Relaxed structures from a DFT study of gaseous InMe(NH2)2; name: diamido(methyl)indium

They can include metastable forms and fragments. An ion may have rearranged or come apart. Learned potentials proposed many of the starting structures.

The neutral form of InMe(NH2)2 (1 C, 7 H, 1 In and 2 N atoms, singlet), relaxed in ωB97X-D3(BJ):
11
pbc="F F F"
In 0.084 -0.017 -0.136
C -1.268 0.242 1.491
H -0.719 0.259 2.435
H -1.807 1.185 1.392
H -1.989 -0.576 1.527
N 0.999 1.511 -1.086
H 1.061 2.427 -0.673
H 1.781 1.353 -1.701
N 0.436 -1.796 -1.021
H 1.202 -1.922 -1.664
H 0.22 -2.667 -0.564

The anion of InMe(NH2)2 (1 C, 7 H, 1 In and 2 N atoms, charge -1, doublet), relaxed in ωB97X-D3(BJ):
11
pbc="F F F"
In 0.583 -0.346 0.14
C -0.865 0.231 1.714
H -0.43 0.956 2.409
H -1.739 0.684 1.232
H -1.193 -0.643 2.283
N 0.953 1.401 -1.045
H 1.183 2.199 -0.459
H 1.757 1.276 -1.653
N -0.294 -1.708 -1.259
H -0.048 -1.408 -2.2
H 0.093 -2.642 -1.163
